Relaxed structures: I4/mcm Pt3Ge(112) on I41/amd Mg2NF(101)

2 cells of Pt3Ge(112) on 4 of Mg2NF(101), with [11-1] along [11-1]; the film is strained by +3.9% and −0.7% in the plane and −1.5% along its normal. The learned potential PET-MAD placed the film on the substrate, for up to three pairs of terminations. DFT then relaxed up to 6 Å on each side of the interface, with the rest of the substrate held and the rest of the film rigid, and the same atoms of each slab alone.

The interface (40 F, 20 Ge, 80 Mg, 40 N and 60 Pt atoms), relaxed in r2SCAN+rVV10:
240
Lattice="-2.0781 5.4084 0 -14.5465 -5.4084 0 0 0 46.08" pbc="T T F"
F -14.551 0.215 6.777
F -10.395 0.215 6.777
F -6.239 0.215 6.777
F -2.083 0.215 6.777
Mg -12.473 -0.011 7.057
Mg -8.317 -0.011 7.057
Mg -4.161 -0.011 7.057
Mg -2.083 5.397 7.057
N -12.473 -1.835 7.833
N -8.316 -1.835 7.833
N -6.239 3.573 7.833
N -2.082 3.573 7.833
Mg -14.55 -2.114 7.913
Mg -10.394 -2.114 7.913
Mg -6.238 -2.114 7.913
Mg -4.16 3.295 7.913
Mg -12.471 -3.795 8.46
Mg -10.393 1.613 8.46
Mg -6.237 1.613 8.46
Mg -2.081 1.613 8.46
N -14.55 -4.143 8.681
N -12.472 1.265 8.681
N -8.316 1.265 8.681
N -4.16 1.265 8.681
Mg -12.47 -0.698 9.608
Mg -8.314 -0.698 9.608
Mg -4.158 -0.698 9.608
Mg -2.08 4.71 9.608
F -14.549 -1.059 9.752
F -10.393 -1.059 9.752
F -6.236 -1.059 9.752
F -4.158 4.349 9.752
F -12.469 -3.314 10.647
F -10.391 2.095 10.647
F -6.235 2.095 10.647
F -2.079 2.095 10.647
Mg -14.548 -3.625 10.769
Mg -10.392 -3.625 10.769
Mg -8.314 1.783 10.769
Mg -4.157 1.783 10.769
N -12.47 -0.177 11.627
N -8.313 -0.177 11.627
N -4.157 -0.177 11.627
N -2.079 5.231 11.627
Mg -14.547 -0.516 11.769
Mg -10.391 -0.516 11.769
Mg -6.235 -0.516 11.769
Mg -2.079 -0.516 11.769
Mg -12.468 -2.145 12.432
Mg -8.312 -2.145 12.432
Mg -6.234 3.263 12.432
Mg -2.078 3.263 12.432
N -14.546 -2.486 12.574
N -10.39 -2.486 12.574
N -8.312 2.923 12.574
N -4.156 2.923 12.574
Mg -14.546 -4.45 13.392
Mg -12.468 0.958 13.392
Mg -8.312 0.958 13.392
Mg -4.156 0.958 13.392
F -14.546 0.618 13.533
F -10.39 0.618 13.533
F -6.234 0.618 13.533
F -2.078 0.618 13.533
F -12.468 -1.687 14.492
F -8.312 -1.687 14.492
F -6.234 3.721 14.492
F -2.078 3.721 14.492
Mg -14.546 -2.028 14.634
Mg -10.39 -2.028 14.634
Mg -6.234 -2.028 14.634
Mg -4.156 3.381 14.634
N -14.546 -3.992 15.452
N -12.468 1.416 15.452
N -8.312 1.416 15.452
N -4.156 1.416 15.452
Mg -12.468 -4.333 15.593
Mg -10.39 1.076 15.593
Mg -6.234 1.076 15.593
Mg -2.078 1.076 15.593
Mg -12.468 -0.548 16.269
Mg -8.312 -0.548 16.269
Mg -4.156 -0.548 16.269
Mg -2.078 4.86 16.269
N -14.546 -0.889 16.411
N -10.39 -0.889 16.411
N -6.234 -0.889 16.411
N -4.156 4.52 16.411
Mg -14.546 -2.853 17.229
Mg -10.39 -2.853 17.229
Mg -8.312 2.555 17.229
Mg -4.156 2.555 17.229
F -12.468 -3.194 17.37
F -10.39 2.215 17.37
F -6.234 2.215 17.37
F -2.078 2.215 17.37
F -12.468 -0.09 18.33
F -8.312 -0.09 18.33
F -4.156 -0.09 18.33
F -2.078 5.318 18.33
Mg -14.546 -0.431 18.471
Mg -10.39 -0.431 18.471
Mg -6.234 -0.431 18.471
Mg -2.078 -0.431 18.471
N -14.546 -2.395 19.289
N -10.39 -2.395 19.289
N -8.312 3.013 19.289
N -4.156 3.013 19.289
Mg -12.468 -2.736 19.43
Mg -8.312 -2.736 19.43
Mg -6.234 2.673 19.43
Mg -2.078 2.673 19.43
Mg -14.544 -4.345 20.103
Mg -12.467 1.057 20.102
Mg -8.319 1.053 20.102
Mg -4.145 1.051 20.102
N -14.543 0.71 20.258
N -10.393 0.699 20.255
N -6.233 0.7 20.256
N -2.071 0.698 20.253
Mg -14.532 -1.264 21.1
Mg -10.413 -1.288 21.108
Mg -6.225 -1.288 21.088
Mg -4.154 4.13 21.091
F -12.468 -1.649 21.24
F -6.233 3.776 21.227
F -8.316 -1.694 21.28
F -2.073 3.713 21.274
F -14.572 -3.737 22.133
F -8.349 1.626 22.139
F -10.353 -3.701 22.151
F -4.106 1.624 22.155
Mg -12.449 -4.173 22.307
Mg -10.419 1.212 22.297
Mg -6.2 1.176 22.282
Mg -2.062 1.193 22.306
N -6.23 -0.78 23.128
N -2.069 -0.766 23.124
N -14.543 -0.72 23.133
N -10.402 -0.723 23.145
Mg -12.479 -1.001 23.349
Mg -8.321 -0.988 23.26
Mg -4.144 -1.037 23.305
Mg -2.06 4.417 23.273
Mg -14.504 -2.738 24.007
N -6.226 2.356 24.006
Mg -8.278 2.608 23.973
N -12.472 -2.982 24.094
Mg -10.433 -2.722 24.142
Mg -4.162 2.639 24.052
N -8.287 -2.921 24.208
N -2.05 2.43 24.174
F -14.579 -4.89 24.591
F -8.348 0.513 24.614
F -4.153 0.482 24.668
F -12.463 0.61 24.656
Mg -6.237 0.362 24.9
Mg -2.066 0.248 24.974
Mg -10.395 0.306 24.979
Mg -14.539 0.481 24.953
Ge -8.203 -2.39 26.013
Pt -6.226 2.785 26.034
Ge -2.006 2.9 25.99
Pt -12.704 -2.189 26.147
Pt -4.016 3.756 26.997
Pt -10.215 -1.705 27.099
Pt -15.088 -0.925 27.183
Pt -14.463 -3.854 27.296
Pt -6.9 -0.443 27.413
Pt -8.415 2.311 27.413
Pt -2.725 1.024 27.549
Pt -11.103 1.096 27.475
Ge -5.223 1.337 27.86
Pt -11.82 -3.998 28.114
Ge -12.669 -0.827 28.167
Pt -4.402 -1.204 28.278
Ge -9.052 0.152 28.443
Ge -1.446 2.763 28.781
Pt -2.688 4.963 28.989
Pt -8.353 -2.259 29.188
Pt -7.092 1.704 29.741
Pt -4.471 2.823 29.746
Pt -10.958 -1.923 29.799
Pt -14.489 -0.669 30.027
Pt -13.956 -3.552 30.08
Pt -11.823 0.75 30.109
Pt -6.295 -0.929 30.238
Pt -3.165 0.299 30.172
Pt -9.14 0.122 30.858
Pt -1.986 2.874 31.075
Ge -11.768 -3.916 31.209
Ge -6.3 3.657 31.25
Ge -0.768 -0.126 31.418
Ge -7.967 -2.95 31.477
Pt -12.663 -1.629 31.844
Pt -5.389 1.075 31.844
Pt -9.961 -1.91 32.74
Pt -15.188 -0.747 32.745
Pt -2.688 0.794 32.74
Pt -7.915 1.957 32.745
Pt -14.513 -3.572 32.764
Pt -7.24 -0.868 32.764
Pt -11.362 0.672 32.763
Pt -4.089 3.376 32.763
Pt -11.815 -3.849 33.661
Pt -4.542 -1.145 33.661
Ge -9.194 0.129 33.978
Ge -1.92 2.833 33.978
Ge -12.701 -1.495 34.278
Ge -5.428 1.209 34.278
Pt -8.002 -2.937 34.697
Pt -0.729 -0.232 34.697
Pt -10.512 -2.015 35.434
Pt -3.239 0.689 35.434
Pt -14.005 -3.312 35.453
Pt -6.732 -0.607 35.453
Pt -14.646 -0.527 35.486
Pt -11.913 0.5 35.514
Pt -7.373 2.177 35.486
Pt -4.639 3.204 35.514
Pt -9.201 0.203 36.402
Pt -1.928 2.908 36.402
Ge -11.824 -3.816 36.51
Ge -4.551 -1.112 36.51
Ge -8.015 -2.867 37.163
Ge -0.742 -0.163 37.163
Pt -12.679 -1.556 37.329
Pt -5.406 1.149 37.329
Pt -14.482 -3.496 38.219
Pt -10.017 -1.848 38.203
Pt -7.209 -0.792 38.219
Pt -15.187 -0.716 38.238
Pt -2.744 0.857 38.203
Pt -7.914 1.988 38.238
Pt -11.366 0.713 38.259
Pt -4.093 3.418 38.259
Pt -11.786 -3.875 38.805
Pt -4.513 -1.171 38.805
Ge -9.205 0.209 39.322
Ge -1.932 2.913 39.322

The strained slab of I4/mcm Pt3Ge(112) alone (20 Ge and 60 Pt atoms), relaxed in r2SCAN+rVV10:
80
Lattice="-2.0781 5.4084 0 -14.5465 -5.4084 0 0 0 26.88" pbc="T T F"
Ge -10.025 2.45 6.917
Ge -2.752 5.154 6.917
Pt -12.633 -1.595 7.414
Pt -5.359 1.109 7.414
Pt -14.417 -3.593 8.021
Pt -9.949 -1.936 8.002
Pt -7.144 -0.888 8.021
Pt -15.105 -0.726 7.952
Pt -11.358 0.672 7.97
Pt -2.675 0.769 8.003
Pt -7.832 1.978 7.952
Pt -4.084 3.376 7.969
Pt -11.749 -3.885 8.859
Pt -4.476 -1.181 8.859
Ge -9.148 0.155 9.024
Ge -1.875 2.859 9.024
Ge -12.613 -1.626 9.717
Ge -5.34 1.079 9.717
Pt -7.954 -2.953 9.818
Pt -0.681 -0.249 9.818
Pt -10.425 -2.136 10.743
Pt -14.612 -0.553 10.696
Pt -11.838 0.484 10.719
Pt -3.152 0.568 10.743
Pt -7.339 2.151 10.696
Pt -4.564 3.189 10.719
Pt -13.916 -3.436 10.761
Pt -6.643 -0.732 10.761
Pt -9.144 0.166 11.512
Pt -1.87 2.87 11.512
Ge -11.715 -3.973 11.918
Ge -4.441 -1.269 11.918
Ge -7.953 -2.904 12.256
Ge -0.68 -0.2 12.256
Pt -12.617 -1.603 12.524
Pt -5.344 1.101 12.524
Pt -14.467 -3.546 13.444
Pt -9.915 -1.883 13.42
Pt -7.194 -0.841 13.444
Pt -15.143 -0.72 13.425
Pt -11.317 0.699 13.443
Pt -2.642 0.821 13.42
Pt -7.87 1.984 13.425
Pt -4.043 3.403 13.443
Pt -11.77 -3.823 14.341
Pt -4.497 -1.119 14.341
Ge -9.148 0.156 14.658
Ge -1.875 2.86 14.658
Ge -12.655 -1.468 14.958
Ge -5.382 1.236 14.958
Pt -7.956 -2.91 15.377
Pt -0.683 -0.206 15.377
Pt -13.96 -3.285 16.133
Pt -10.467 -1.988 16.114
Pt -6.686 -0.581 16.133
Pt -3.193 0.716 16.114
Pt -14.601 -0.5 16.166
Pt -11.867 0.527 16.194
Pt -7.327 2.204 16.166
Pt -4.594 3.231 16.194
Pt -9.155 0.23 17.082
Pt -1.882 2.934 17.082
Ge -11.778 -3.789 17.19
Ge -4.505 -1.085 17.19
Ge -7.97 -2.84 17.843
Ge -0.697 -0.136 17.843
Pt -12.633 -1.529 18.009
Pt -5.36 1.175 18.009
Pt -14.437 -3.47 18.899
Pt -9.971 -1.821 18.883
Pt -7.163 -0.766 18.899
Pt -15.142 -0.689 18.918
Pt -11.32 0.74 18.939
Pt -2.698 0.883 18.883
Pt -7.869 2.015 18.918
Pt -4.047 3.444 18.939
Pt -11.74 -3.848 19.486
Pt -4.467 -1.144 19.486
Ge -9.16 0.236 20.002
Ge -1.887 2.94 20.002

The interface (40 F, 20 Ge, 80 Mg, 40 N and 60 Pt atoms), relaxed in r2SCAN+rVV10:
240
Lattice="-2.0781 5.4084 0 -14.5465 -5.4084 0 0 0 46.08" pbc="T T F"
F -14.551 0.215 6.827
F -10.395 0.215 6.827
F -6.239 0.215 6.827
F -2.083 0.215 6.827
Mg -12.473 -0.011 7.108
Mg -8.317 -0.011 7.108
Mg -4.161 -0.011 7.108
Mg -2.083 5.397 7.108
N -12.473 -1.835 7.884
N -8.316 -1.835 7.884
N -6.239 3.573 7.884
N -2.082 3.573 7.884
Mg -14.55 -2.114 7.964
Mg -10.394 -2.114 7.964
Mg -6.238 -2.114 7.964
Mg -4.16 3.295 7.964
Mg -12.471 -3.795 8.511
Mg -10.393 1.613 8.511
Mg -6.237 1.613 8.511
Mg -2.081 1.613 8.511
N -14.55 -4.143 8.731
N -12.472 1.265 8.731
N -8.316 1.265 8.731
N -4.16 1.265 8.731
Mg -12.47 -0.698 9.659
Mg -8.314 -0.698 9.659
Mg -4.158 -0.698 9.659
Mg -2.08 4.71 9.659
F -14.549 -1.059 9.803
F -10.393 -1.059 9.803
F -6.236 -1.059 9.803
F -4.158 4.349 9.803
F -12.469 -3.314 10.698
F -10.391 2.095 10.698
F -6.235 2.095 10.698
F -2.079 2.095 10.698
Mg -14.548 -3.625 10.82
Mg -10.392 -3.625 10.82
Mg -8.314 1.783 10.82
Mg -4.157 1.783 10.82
N -12.47 -0.177 11.678
N -8.313 -0.177 11.678
N -4.157 -0.177 11.678
N -2.079 5.231 11.678
Mg -14.547 -0.516 11.82
Mg -10.391 -0.516 11.82
Mg -6.235 -0.516 11.82
Mg -2.079 -0.516 11.82
Mg -12.468 -2.145 12.483
Mg -8.312 -2.145 12.483
Mg -6.234 3.263 12.483
Mg -2.078 3.263 12.483
N -14.546 -2.486 12.625
N -10.39 -2.486 12.625
N -8.312 2.923 12.625
N -4.156 2.923 12.625
Mg -14.546 -4.45 13.442
Mg -12.468 0.958 13.442
Mg -8.312 0.958 13.442
Mg -4.156 0.958 13.442
F -14.546 0.618 13.584
F -10.39 0.618 13.584
F -6.234 0.618 13.584
F -2.078 0.618 13.584
F -12.468 -1.687 14.543
F -8.312 -1.687 14.543
F -6.234 3.721 14.543
F -2.078 3.721 14.543
Mg -14.546 -2.028 14.685
Mg -10.39 -2.028 14.685
Mg -6.234 -2.028 14.685
Mg -4.156 3.381 14.685
N -14.546 -3.992 15.503
N -12.468 1.416 15.503
N -8.312 1.416 15.503
N -4.156 1.416 15.503
Mg -12.468 -4.333 15.644
Mg -10.39 1.076 15.644
Mg -6.234 1.076 15.644
Mg -2.078 1.076 15.644
Mg -12.468 -0.548 16.32
Mg -8.312 -0.548 16.32
Mg -4.156 -0.548 16.32
Mg -2.078 4.86 16.32
N -14.546 -0.889 16.462
N -10.39 -0.889 16.462
N -6.234 -0.889 16.462
N -4.156 4.52 16.462
Mg -14.546 -2.853 17.28
Mg -10.39 -2.853 17.28
Mg -8.312 2.555 17.28
Mg -4.156 2.555 17.28
F -12.468 -3.194 17.421
F -10.39 2.215 17.421
F -6.234 2.215 17.421
F -2.078 2.215 17.421
F -12.468 -0.09 18.381
F -8.312 -0.09 18.381
F -4.156 -0.09 18.381
F -2.078 5.318 18.381
Mg -14.546 -0.431 18.522
Mg -10.39 -0.431 18.522
Mg -6.234 -0.431 18.522
Mg -2.078 -0.431 18.522
N -14.546 -2.395 19.34
N -10.39 -2.395 19.34
N -8.312 3.013 19.34
N -4.156 3.013 19.34
Mg -12.468 -2.736 19.482
Mg -8.312 -2.736 19.482
Mg -6.234 2.673 19.482
Mg -2.078 2.673 19.482
Mg -4.155 1.039 20.143
Mg -12.466 1.057 20.117
Mg -14.536 -4.373 20.165
Mg -8.321 1.066 20.161
N -14.505 0.695 20.297
N -10.413 0.678 20.324
N -6.266 0.705 20.29
N -2.062 0.72 20.277
Mg -4.151 4.154 21.136
F -4.171 -1.536 21.208
Mg -14.537 -1.293 21.16
Mg -10.406 -1.312 21.194
Mg -6.238 -1.27 21.152
F -2.059 3.926 21.2
F -12.432 -1.842 21.445
F -8.353 -1.773 21.401
F -4.171 1.541 22.111
F -14.404 -3.678 22.181
F -8.433 1.679 22.2
Mg -12.44 -4.181 22.309
F -10.366 -3.616 22.288
Mg -10.412 1.214 22.347
Mg -6.176 1.227 22.313
Mg -2.122 1.22 22.299
N -14.514 -0.702 23.186
N -6.25 -0.734 23.182
N -2.09 -0.723 23.155
Mg -4.147 -1.04 23.334
N -10.406 -0.7 23.274
Mg -2.11 4.347 23.349
Mg -8.304 -0.94 23.378
Mg -12.475 -0.994 23.457
N -6.192 2.419 24.029
N -2.128 2.39 23.98
Mg -14.66 -2.762 24.084
Mg -8.218 2.685 24.069
Mg -4.152 2.721 24.094
Mg -10.38 -2.688 24.207
N -12.461 -2.921 24.496
N -8.277 -2.815 24.462
F -14.545 -4.884 24.635
F -8.362 0.624 24.666
F -12.432 0.652 24.683
F -4.177 0.385 24.822
Mg -2.164 0.52 24.852
Mg -6.273 0.562 24.879
Mg -14.622 0.338 24.984
Mg -10.35 0.459 25.139
Ge -8.134 -2.22 26.239
Ge -12.699 -2.606 26.353
Pt -14.999 -1.84 26.732
Ge -4.558 -1.196 26.924
Pt -12.638 -0.296 27.075
Ge -0.717 1.197 27.143
Pt -5.447 2.179 27.059
Pt -6.82 -0.308 27.331
Pt -9.836 -1.041 27.474
Pt -8.219 2.363 27.517
Pt -2.144 -0.721 27.598
Pt -12.966 -4.721 27.739
Pt -10.926 1.573 27.909
Pt -2.746 2.357 27.96
Pt -11.546 -2.681 28.706
Pt -4.409 0.168 28.892
Ge -15.926 -1.351 29.072
Ge -8.746 0.553 29.069
Ge -12.539 -0.458 29.438
Ge -5.316 2.388 29.424
Pt -7.886 -1.81 29.632
Pt -0.629 0.8 29.573
Pt -13.924 -2.268 30.482
Pt -10.368 -0.898 30.534
Pt -14.517 0.636 30.51
Pt -7.31 3.363 30.456
Pt -6.604 0.527 30.561
Pt -11.758 1.652 30.576
Pt -3.046 1.801 30.627
Pt -4.506 4.364 30.551
Pt -9.081 1.407 31.426
Pt -1.821 4.105 31.503
Ge -11.656 -2.766 31.755
Ge -4.383 -0.062 31.755
Ge -7.891 -1.686 32.055
Ge -0.617 1.019 32.055
Pt -12.551 -0.408 32.368
Pt -5.278 2.296 32.368
Pt -14.401 -2.351 33.289
Pt -9.849 -0.689 33.265
Pt -7.128 0.353 33.289
Pt -15.077 0.474 33.27
Pt -11.251 1.893 33.288
Pt -2.576 2.016 33.265
Pt -7.803 3.179 33.27
Pt -3.977 4.598 33.288
Pt -11.704 -2.628 34.185
Pt -4.43 0.076 34.185
Ge -9.096 1.383 34.5
Ge -1.822 4.087 34.5
Ge -12.584 -0.281 34.784
Ge -5.311 2.424 34.784
Pt -7.893 -1.709 35.265
Pt -0.62 0.996 35.265
Pt -10.396 -0.784 35.948
Pt -3.122 1.921 35.948
Pt -13.9 -2.084 35.962
Pt -6.627 0.621 35.962
Pt -14.546 0.689 35.966
Pt -11.794 1.724 35.998
Pt -7.272 3.393 35.966
Pt -4.521 4.428 35.998
Ge -11.706 -2.621 36.997
Ge -4.433 0.084 36.997
Pt -9.095 1.441 36.961
Pt -1.822 4.145 36.961
Ge -7.888 -1.68 37.789
Pt -12.559 -0.34 37.827
Ge -0.614 1.024 37.789
Pt -5.286 2.364 37.827
Pt -14.406 -2.221 38.64
Pt -9.909 -0.559 38.63
Pt -7.133 0.483 38.64
Pt -2.635 2.146 38.63
Pt -15.001 0.563 38.656
Pt -11.346 1.938 38.681
Pt -7.728 3.267 38.656
Pt -4.073 4.643 38.681
Pt -11.713 -2.556 39.29
Pt -4.44 0.148 39.29

The strained slab of I4/mcm Pt3Ge(112) alone (20 Ge and 60 Pt atoms), relaxed in r2SCAN+rVV10:
80
Lattice="-2.0781 5.4084 0 -14.5465 -5.4084 0 0 0 25.92" pbc="T T F"
Ge -11.562 -2.935 6.595
Ge -4.289 -0.23 6.595
Ge -7.846 -1.821 6.789
Ge -0.573 0.883 6.789
Pt -12.495 -0.566 7.11
Pt -5.222 2.138 7.11
Pt -14.939 0.502 7.773
Pt -11.373 1.83 7.787
Pt -7.665 3.206 7.773
Pt -4.1 4.534 7.787
Pt -14.355 -2.413 7.902
Pt -9.86 -0.755 7.883
Pt -7.082 0.291 7.901
Pt -2.587 1.95 7.883
Ge -9.06 1.312 8.928
Ge -1.788 4.016 8.928
Pt -11.669 -2.714 9.015
Pt -4.396 -0.01 9.015
Ge -12.559 -0.388 9.479
Ge -5.286 2.316 9.479
Pt -7.864 -1.817 9.625
Pt -0.591 0.888 9.626
Pt -10.327 -0.933 10.641
Pt -14.543 0.58 10.598
Pt -11.73 1.638 10.619
Pt -3.054 1.771 10.641
Pt -7.27 3.284 10.598
Pt -4.457 4.342 10.619
Pt -13.868 -2.259 10.658
Pt -6.595 0.445 10.658
Pt -9.069 1.35 11.449
Pt -1.796 4.054 11.449
Ge -11.638 -2.795 11.812
Ge -4.365 -0.091 11.812
Ge -7.873 -1.715 12.112
Ge -0.599 0.989 12.112
Pt -12.533 -0.437 12.425
Pt -5.26 2.267 12.425
Pt -14.383 -2.38 13.345
Pt -9.831 -0.718 13.321
Pt -7.11 0.324 13.345
Pt -15.059 0.445 13.327
Pt -11.233 1.864 13.344
Pt -2.558 1.986 13.321
Pt -7.786 3.149 13.327
Pt -3.959 4.568 13.344
Pt -11.686 -2.657 14.242
Pt -4.412 0.047 14.242
Ge -9.078 1.353 14.557
Ge -1.804 4.058 14.557
Ge -12.566 -0.31 14.841
Ge -5.293 2.394 14.841
Pt -7.875 -1.738 15.322
Pt -0.602 0.966 15.322
Pt -13.882 -2.113 16.018
Pt -10.378 -0.813 16.004
Pt -6.609 0.591 16.018
Pt -14.528 0.659 16.023
Pt -3.104 1.891 16.004
Pt -7.254 3.364 16.023
Pt -11.776 1.695 16.055
Pt -4.503 4.399 16.055
Pt -9.077 1.412 17.017
Pt -1.804 4.116 17.017
Ge -11.688 -2.65 17.054
Ge -4.415 0.054 17.054
Ge -7.87 -1.709 17.846
Ge -0.597 0.995 17.846
Pt -12.541 -0.369 17.884
Pt -5.268 2.335 17.884
Pt -14.388 -2.25 18.696
Pt -9.891 -0.588 18.687
Pt -14.983 0.533 18.712
Pt -7.115 0.454 18.696
Pt -11.328 1.909 18.737
Pt -2.618 2.116 18.687
Pt -7.71 3.238 18.712
Pt -4.055 4.613 18.737
Pt -11.695 -2.585 19.347
Pt -4.422 0.119 19.347

The interface (40 F, 20 Ge, 80 Mg, 40 N and 60 Pt atoms), relaxed in r2SCAN+rVV10:
240
Lattice="-2.0781 5.4084 0 -14.5465 -5.4084 0 0 0 46.08" pbc="T T F"
F -14.551 0.215 6.583
F -10.395 0.215 6.583
F -6.239 0.215 6.583
F -2.083 0.215 6.583
Mg -12.473 -0.011 6.864
Mg -8.317 -0.011 6.864
Mg -4.161 -0.011 6.864
Mg -2.083 5.397 6.864
N -12.473 -1.835 7.64
N -8.316 -1.835 7.64
N -6.239 3.573 7.64
N -2.082 3.573 7.64
Mg -14.55 -2.114 7.72
Mg -10.394 -2.114 7.72
Mg -6.238 -2.114 7.72
Mg -4.16 3.295 7.72
Mg -12.471 -3.795 8.267
Mg -10.393 1.613 8.267
Mg -6.237 1.613 8.267
Mg -2.081 1.613 8.267
N -14.55 -4.143 8.487
N -12.472 1.265 8.487
N -8.316 1.265 8.487
N -4.16 1.265 8.487
Mg -12.47 -0.698 9.414
Mg -8.314 -0.698 9.414
Mg -4.158 -0.698 9.414
Mg -2.08 4.71 9.414
F -14.549 -1.059 9.559
F -10.393 -1.059 9.559
F -6.236 -1.059 9.559
F -4.158 4.349 9.559
F -12.469 -3.314 10.453
F -10.391 2.095 10.453
F -6.235 2.095 10.453
F -2.079 2.095 10.453
Mg -14.548 -3.625 10.576
Mg -10.392 -3.625 10.576
Mg -8.314 1.783 10.576
Mg -4.157 1.783 10.576
N -12.47 -0.177 11.434
N -8.313 -0.177 11.434
N -4.157 -0.177 11.434
N -2.079 5.231 11.434
Mg -14.547 -0.516 11.575
Mg -10.391 -0.516 11.575
Mg -6.235 -0.516 11.575
Mg -2.079 -0.516 11.575
Mg -12.468 -2.145 12.239
Mg -8.312 -2.145 12.239
Mg -6.234 3.263 12.239
Mg -2.078 3.263 12.239
N -14.546 -2.486 12.38
N -10.39 -2.486 12.38
N -8.312 2.923 12.38
N -4.156 2.923 12.38
Mg -14.546 -4.45 13.198
Mg -12.468 0.958 13.198
Mg -8.312 0.958 13.198
Mg -4.156 0.958 13.198
F -14.546 0.618 13.34
F -10.39 0.618 13.34
F -6.234 0.618 13.34
F -2.078 0.618 13.34
F -12.468 -1.687 14.299
F -8.312 -1.687 14.299
F -6.234 3.721 14.299
F -2.078 3.721 14.299
Mg -14.546 -2.028 14.441
Mg -10.39 -2.028 14.441
Mg -6.234 -2.028 14.441
Mg -4.156 3.381 14.441
N -14.546 -3.992 15.258
N -12.468 1.416 15.258
N -8.312 1.416 15.258
N -4.156 1.416 15.258
Mg -12.468 -4.333 15.4
Mg -10.39 1.076 15.4
Mg -6.234 1.076 15.4
Mg -2.078 1.076 15.4
Mg -12.468 -0.548 16.076
Mg -8.312 -0.548 16.076
Mg -4.156 -0.548 16.076
Mg -2.078 4.86 16.076
N -14.546 -0.889 16.218
N -10.39 -0.889 16.218
N -6.234 -0.889 16.218
N -4.156 4.52 16.218
Mg -14.546 -2.853 17.035
Mg -10.39 -2.853 17.035
Mg -8.312 2.555 17.035
Mg -4.156 2.555 17.035
F -12.468 -3.194 17.177
F -10.39 2.215 17.177
F -6.234 2.215 17.177
F -2.078 2.215 17.177
F -12.468 -0.09 18.136
F -8.312 -0.09 18.136
F -4.156 -0.09 18.136
F -2.078 5.318 18.136
Mg -14.546 -0.431 18.278
Mg -10.39 -0.431 18.278
Mg -6.234 -0.431 18.278
Mg -2.078 -0.431 18.278
N -14.546 -2.395 19.095
N -10.39 -2.395 19.095
N -8.312 3.013 19.095
N -4.156 3.013 19.095
Mg -12.468 -2.736 19.237
Mg -8.312 -2.736 19.237
Mg -6.234 2.673 19.237
Mg -2.078 2.673 19.237
Mg -14.549 -4.346 19.897
Mg -12.466 1.035 19.909
Mg -4.15 1.043 19.924
Mg -8.307 1.065 19.906
N -10.377 0.702 20.033
N -2.071 0.689 20.047
N -14.557 0.704 20.055
N -6.234 0.703 20.081
Mg -14.553 -1.291 20.915
Mg -10.401 -1.259 20.887
Mg -6.225 -1.288 20.928
Mg -4.161 4.126 20.913
F -12.47 -1.527 20.971
F -6.236 3.814 21.025
F -8.316 -1.748 21.122
F -2.088 3.626 21.138
F -10.322 -3.771 21.936
F -14.605 -3.71 21.904
F -8.363 1.698 21.928
Mg -10.378 1.267 22.033
F -4.073 1.652 21.984
Mg -12.468 -4.206 22.078
Mg -6.214 1.222 22.13
Mg -2.057 1.241 22.062
N -10.407 -0.701 22.909
N -2.083 -0.726 22.944
N -14.551 -0.752 22.952
N -6.239 -0.759 22.984
Mg -12.505 -1.063 23.121
Mg -8.31 -0.997 23.143
Mg -4.17 -1.088 23.175
Mg -2.065 4.368 23.188
N -12.429 -3.015 23.777
Mg -14.464 -2.772 23.817
Mg -10.455 -2.667 23.786
N -6.202 2.376 23.888
Mg -8.257 2.652 23.888
Mg -4.184 2.703 23.918
N -8.371 -2.968 23.963
N -2.066 2.43 24.089
F -14.511 -4.853 24.358
F -8.322 0.594 24.383
Mg -10.525 0.424 24.585
Mg -2.192 0.421 24.647
F -12.516 0.275 24.734
F -4.17 0.39 24.671
Mg -6.205 0.493 24.73
Mg -14.543 0.565 24.659
Pt -8.424 -2.626 25.996
Pt -1.44 2.621 26.13
Pt -3.061 4.664 26.567
Pt -9.12 0.017 26.734
Pt -6.534 -1.056 27.119
Pt -13.731 -4.119 27.228
Ge -14.799 -0.949 27.359
Ge -7.763 2.058 27.425
Ge -4.256 2.826 27.373
Ge -11.31 0.997 27.513
Pt -2.874 0.802 27.782
Pt -10.228 -2.091 28.057
Pt -5.697 1.133 28.437
Pt -12.871 -1.848 28.713
Pt -4.201 -1.487 28.656
Pt -13.49 0.881 28.744
Pt -9.741 2.422 28.901
Pt -1.143 2.741 28.889
Pt -0.57 -0.145 29.132
Pt -8.229 -0.201 29.197
Pt -3.843 2.854 29.839
Pt -11.077 0.13 29.874
Ge -13.633 -3.772 30.034
Ge -6.127 -0.899 30.119
Ge -2.83 0.545 30.236
Ge -10.185 -2.133 30.448
Pt -7.603 2.047 30.649
Pt -14.884 -0.737 30.69
Pt -5.797 3.999 31.532
Pt -12.421 -1.629 31.588
Pt -5.162 1.093 31.554
Pt -13.085 1.227 31.587
Pt -10.323 2.287 31.601
Pt -1.682 2.385 31.618
Pt -8.946 -0.265 31.727
Pt -3.065 4.971 31.722
Pt -13.713 -3.892 32.504
Pt -6.44 -1.188 32.504
Ge -11.14 0.242 32.821
Ge -3.867 2.946 32.821
Ge -14.906 -0.838 33.121
Ge -7.632 1.866 33.121
Pt -10.245 -2.115 33.434
Pt -2.972 0.589 33.434
Pt -12.947 -1.835 34.33
Pt -5.674 0.869 34.33
Pt -9.798 2.41 34.335
Pt -2.524 5.115 34.335
Pt -8.395 -0.173 34.354
Pt -13.624 0.991 34.353
Pt -1.122 2.532 34.354
Pt -6.351 3.696 34.353
Pt -11.164 0.082 35.228
Pt -3.891 2.786 35.228
Ge -13.704 -3.882 35.534
Ge -6.431 -1.177 35.534
Ge -10.436 -2.435 35.924
Ge -3.163 0.269 35.924
Pt -14.941 -0.794 36.185
Pt -7.668 1.91 36.185
Pt -9.016 -0.459 36.893
Pt -10.469 2.057 36.933
Pt -1.743 2.245 36.893
Pt -3.196 4.761 36.933
Pt -12.454 -1.7 37.101
Pt -5.181 1.004 37.101
Pt -13.051 0.934 37.716
Pt -5.778 3.639 37.716
Pt -13.776 -3.894 37.924
Pt -6.503 -1.19 37.924
Pt -10.272 -2.007 38.73
Ge -14.767 -0.635 38.667
Pt -2.999 0.698 38.73
Ge -7.493 2.069 38.667
Ge -10.911 0.327 38.807
Ge -3.638 3.031 38.807
Pt -8.426 -0.018 39.445
Pt -1.153 2.687 39.445
Pt -9.899 2.463 39.538
Pt -2.626 5.167 39.538
